Relaxed structures: P-3m1 CaI2(0001) on F-43m AlSb(111)B

4 cells of CaI2(0001) on 4 of AlSb(111)B, with [2-1-10] along [10-1]; the film is strained by −2.5% and −2.5% in the plane and +2.2% along its normal. The learned potential PET-MAD placed the film on the substrate, for up to three pairs of terminations. DFT then relaxed up to 6 Å on each side of the interface, with the rest of the substrate held and the rest of the film rigid, and the same atoms of each slab alone.

The interface (28 Al, 12 Ca, 24 I and 28 Sb atoms), relaxed in r2SCAN+rVV10:
92
Lattice="8.7189 0 0 4.3594 7.5508 0 0 0 60.48" pbc="T T F"
Sb 10.894 6.284 7.369
Al 10.907 4.047 9.07
Al 8.963 7.416 9.067
Al 12.833 7.406 9.056
Sb 2.177 1.253 9.591
Al 6.552 3.776 9.996
Sb 6.549 1.225 10.291
Sb 4.342 5.051 10.292
Sb 8.759 5.056 10.291
Al 2.178 1.259 12.555
Al 6.54 1.268 12.928
Al 4.369 5.029 12.928
Al 8.71 5.028 12.928
Sb 4.359 2.517 13.707
Sb 8.719 2.517 13.707
Sb 6.539 6.292 13.707
Sb 10.899 6.292 13.707
Al 4.359 2.517 16.377
Al 8.719 2.517 16.377
Al 6.539 6.292 16.377
Al 10.899 6.292 16.377
Sb 0 0 17.267
Sb 4.359 0 17.267
Sb 2.18 3.775 17.267
Sb 6.539 3.775 17.267
Al 0 0 19.936
Al 4.359 0 19.936
Al 2.18 3.775 19.936
Al 6.539 3.775 19.936
Sb 2.18 1.258 20.826
Sb 6.539 1.258 20.826
Sb 4.359 5.034 20.826
Sb 8.719 5.034 20.826
Al 2.18 1.258 23.496
Al 6.539 1.258 23.496
Al 4.359 5.034 23.496
Al 8.719 5.034 23.496
Sb 4.359 2.517 24.386
Sb 8.719 2.517 24.386
Sb 6.539 6.292 24.386
Sb 10.899 6.292 24.386
Al 4.37 2.528 27.053
Al 8.699 2.53 27.053
Al 6.536 6.277 27.053
Al 10.895 6.295 27.076
Sb 6.534 3.778 27.91
Sb 0.03 0.023 27.957
Sb 4.324 0.022 27.959
Sb 2.175 3.741 27.96
Al 10.889 4.449 30.533
Al 9.29 7.226 30.534
Al 12.487 7.225 30.528
Al 6.525 3.783 30.556
Sb 6.537 1.355 31.75
Sb 4.426 5.006 31.747
Sb 8.63 4.996 31.75
I 4.321 0.014 35.247
I 8.696 0.013 35.247
I 6.509 3.784 35.242
I 10.869 3.775 35.248
Ca 4.326 2.524 37.077
Ca 8.691 2.524 37.076
Ca 6.508 6.305 37.075
Ca 10.867 6.301 37.055
I 2.149 1.267 38.902
I 6.508 1.264 38.89
I 4.325 5.046 38.889
I 8.691 5.045 38.889
I 4.327 0.01 42.348
I 8.686 0.01 42.348
I 6.506 3.785 42.348
I 10.866 3.785 42.348
Ca 4.326 2.526 44.178
Ca 8.686 2.526 44.178
Ca 6.506 6.302 44.178
Ca 10.866 6.302 44.178
I 2.147 1.268 46.008
I 6.506 1.268 46.008
I 4.327 5.043 46.008
I 8.686 5.043 46.008
I 4.327 0.009 49.455
I 8.687 0.009 49.455
I 6.507 3.784 49.455
I 10.866 3.784 49.455
Ca 4.324 2.531 51.284
Ca 8.684 2.531 51.284
Ca 6.504 6.306 51.284
Ca 10.863 6.306 51.284
I 2.146 1.27 53.102
I 6.505 1.27 53.102
I 4.326 5.046 53.102
I 8.685 5.046 53.102

The strained slab of P-3m1 CaI2(0001) alone (12 Ca and 24 I atoms), relaxed in r2SCAN+rVV10:
36
Lattice="8.7189 0 0 4.3594 7.5508 0 0 0 32" pbc="T T F"
I 4.324 0.014 7.068
I 8.682 0.014 7.074
I 6.505 3.786 7.075
I 10.861 3.788 7.071
Ca 4.322 2.53 8.888
Ca 8.684 2.53 8.897
Ca 6.504 6.306 8.889
Ca 10.862 6.306 8.889
I 2.147 1.271 10.717
I 6.504 1.273 10.716
I 4.324 5.051 10.71
I 8.684 5.051 10.715
I 4.326 0.011 14.178
I 8.686 0.011 14.178
I 6.506 3.787 14.178
I 10.865 3.787 14.178
Ca 4.326 2.528 16.009
Ca 8.685 2.528 16.009
Ca 6.506 6.304 16.009
Ca 10.865 6.304 16.009
I 2.146 1.27 17.838
I 6.506 1.27 17.838
I 4.326 5.045 17.838
I 8.686 5.045 17.838
I 4.327 0.011 21.285
I 8.686 0.011 21.285
I 6.506 3.786 21.285
I 10.866 3.786 21.285
Ca 4.324 2.533 23.114
Ca 8.683 2.533 23.114
Ca 6.503 6.308 23.114
Ca 10.863 6.308 23.114
I 2.146 1.272 24.932
I 6.505 1.272 24.932
I 4.325 5.048 24.932
I 8.685 5.048 24.932
